Relaxed crystal structures

Fe2RhPd (I4/mmm), relaxed in r2SCAN:
{"group": "I4/mmm", "cell": {"a": 3.985, "c": 6.864}, "sites": [["Rh", "2a", 0, 0, 0], ["Pd", "2b", 0, 0, 0.5], ["Fe", "4d", 0, 0.5, 0.25]]}

FeCoRh3Sn (I4/mmm), relaxed in r2SCAN:
{"group": "I4/mmm", "cell": {"a": 4.288, "c": 18.675}, "sites": [["Fe", "2a", 0, 0, 0], ["Fe", "2b", 0, 0, 0.5], ["Co", "4e", 0, 0, 0.162], ["Sn", "4e", 0, 0, 0.334], ["Rh", "4d", 0, 0.5, 0.25], ["Rh", "8g", 0, 0.5, 0.0782]]}

FeNiRh3Sn (I4/mmm), relaxed in r2SCAN:
{"group": "I4/mmm", "cell": {"a": 4.312, "c": 18.227}, "sites": [["Fe", "2a", 0, 0, 0], ["Fe", "2b", 0, 0, 0.5], ["Ni", "4e", 0, 0, 0.1615], ["Sn", "4e", 0, 0, 0.3329], ["Rh", "4d", 0, 0.5, 0.25], ["Rh", "8g", 0, 0.5, 0.078]]}

Fe2NiRh4Sn (I4/mmm), relaxed in r2SCAN:
{"group": "I4/mmm", "cell": {"a": 4.275, "c": 12.18}, "sites": [["Ni", "2a", 0, 0, 0], ["Sn", "2b", 0, 0, 0.5], ["Fe", "4e", 0, 0, 0.2442], ["Rh", "8g", 0, 0.5, 0.1313]]}
